Relaxed surfaces of CaAu2F12 (P-4m2)

Miller indices refer to the conventional cell with roughly a = 6.0 Å, c = 6.6 Å. A slab's termination, or an adsorbate's site, needn't be the most stable one. Unless it was free, the lattice is the bulk crystal's, which may come from another functional.

A (001) slab (4 Au, 2 Ca and 24 F atoms), relaxed in r2SCAN+rVV10:
30
Lattice="6.0167 0 0 0 6.0167 0 0 0 28.6695" pbc="T T F"
F 3.008 0 7.656
Au 3.008 0 9.545
F 1.552 1.243 9.622
F 4.465 1.243 9.622
F 1.552 4.774 9.622
F 4.465 4.774 9.622
F 0 3.008 10.728
Ca 0 0 11.096
F 3.008 0 11.459
F 1.243 1.553 12.571
F 4.774 1.553 12.571
Au 0 3.008 12.641
F 1.243 4.464 12.571
F 4.774 4.464 12.571
F 3.008 0 14.139
F 0 3.008 14.531
Au 3.008 0 16.029
F 1.553 1.243 16.098
F 4.464 1.243 16.098
F 1.553 4.774 16.098
F 4.464 4.774 16.098
F 0 3.008 17.211
Ca 0 0 17.573
F 3.008 0 17.941
F 1.243 1.552 19.048
F 4.774 1.552 19.048
F 1.243 4.465 19.048
F 4.774 4.465 19.048
Au 0 3.008 19.124
F 0 3.008 21.013

A (001) slab (6 Au, 3 Ca and 36 F atoms), relaxed in r2SCAN+rVV10 with the first 17 atoms held:
45
Lattice="6.0167 0 0 0 6.0167 0 0 0 35.3943" pbc="T T F"
F 3.008 0 14.235
F 0 3.008 14.435
Au 3.008 0 16.11
F 1.569 1.235 16.183
F 4.447 1.235 16.183
F 1.569 4.782 16.183
F 4.447 4.782 16.183
F 0 3.008 17.389
Ca 0 0 17.697
F 3.008 0 18.006
F 1.235 1.569 19.212
F 4.782 1.569 19.212
F 1.235 4.447 19.212
F 4.782 4.447 19.212
Au 0 3.008 19.284
F 3.008 0 20.96
F 0 3.008 21.159
F 3.008 0 7.583
Au 3.008 0 9.472
F 1.554 1.244 9.548
F 4.463 1.244 9.548
F 1.554 4.773 9.548
F 4.463 4.773 9.548
F 0 3.008 10.635
Ca 0 0 11.015
F 3.008 0 11.386
F 1.243 1.552 12.481
F 4.774 1.552 12.481
Au 0 3.008 12.547
F 1.243 4.464 12.481
F 4.774 4.464 12.481
Au 3.008 0 22.847
F 1.552 1.243 22.914
F 4.464 1.243 22.914
F 1.552 4.774 22.914
F 4.464 4.774 22.914
F 0 3.008 24.008
Ca 0 0 24.38
F 3.008 0 24.759
F 1.244 1.554 25.847
F 4.773 1.554 25.847
F 1.244 4.463 25.847
F 4.773 4.463 25.847
Au 0 3.008 25.922
F 0 3.008 27.811
